Relaxed structures: Fddd TiSi2(001) on C2/c Ta2O5(100)

4 cells of TiSi2(001) on 3 of Ta2O5(100), with [100] along [010]; the film is strained by +1.3% and +0.5% in the plane and −0.1% along its normal. The learned potential PET-MAD placed the film on the substrate, for up to three pairs of terminations. DFT then relaxed up to 6 Å on each side of the interface, with the rest of the substrate held and the rest of the film rigid, and the same atoms of each slab alone.

The strained slab of Fddd TiSi2(001) alone (48 Si and 24 Ti atoms), relaxed in r2SCAN+rVV10:
72
Lattice="4.8378 0 0 0 16.5326 0 0 0 24" pbc="T T F"
Si 2.55 1.34 6.71
Ti 0.001 2.611 6.728
Si 2.291 3.89 6.709
Si 0.123 5.467 6.709
Ti 2.412 6.746 6.729
Si 4.699 8.017 6.709
Si 2.552 9.608 6.709
Ti 0.002 10.878 6.729
Si 2.29 12.156 6.709
Si 0.124 13.735 6.709
Ti 2.414 15.013 6.728
Si 4.702 16.285 6.71
Ti 1.208 0.546 8.761
Si 3.637 1.903 8.841
Si 1.2 3.322 8.84
Ti 3.626 4.678 8.765
Si 1.215 6.035 8.84
Si 3.616 7.453 8.841
Ti 1.208 8.812 8.759
Si 3.637 10.17 8.841
Si 1.2 11.588 8.84
Ti 3.627 12.945 8.764
Si 1.216 14.302 8.84
Si 3.617 15.72 8.841
Si 0.017 1.26 10.937
Ti 2.417 2.612 10.947
Si 4.819 3.963 10.938
Si 2.434 5.394 10.938
Ti 4.835 6.745 10.947
Si 2.398 8.098 10.937
Si 0.017 9.526 10.937
Ti 2.417 10.879 10.947
Si 4.819 12.23 10.938
Si 2.434 13.66 10.937
Ti 4.836 15.012 10.947
Si 2.399 16.364 10.937
Ti 3.627 0.545 13.043
Si 1.194 1.893 13.047
Si 3.64 3.332 13.046
Ti 1.208 4.678 13.043
Si 3.613 6.027 13.047
Si 1.221 7.465 13.046
Ti 3.627 8.811 13.043
Si 1.194 10.16 13.047
Si 3.64 11.598 13.046
Ti 1.208 12.944 13.043
Si 3.613 14.293 13.047
Si 1.221 15.731 13.046
Si 2.402 1.25 15.137
Si 2.431 3.972 15.14
Si 4.821 5.383 15.137
Si 0.012 8.105 15.14
Si 2.402 9.517 15.137
Si 2.431 12.239 15.14
Si 4.821 13.65 15.137
Si 0.012 16.372 15.14
Ti 4.836 2.611 15.183
Ti 2.417 6.744 15.183
Ti 4.836 10.877 15.183
Ti 2.417 15.011 15.183
Ti 1.208 0.55 17.249
Si 3.511 1.851 17.244
Si 1.325 3.372 17.244
Ti 3.627 4.683 17.249
Si 1.093 5.984 17.244
Si 3.743 7.505 17.244
Ti 1.208 8.816 17.249
Si 3.511 10.118 17.244
Si 1.325 11.639 17.244
Ti 3.627 12.949 17.249
Si 1.093 14.251 17.244
Si 3.743 15.772 17.244
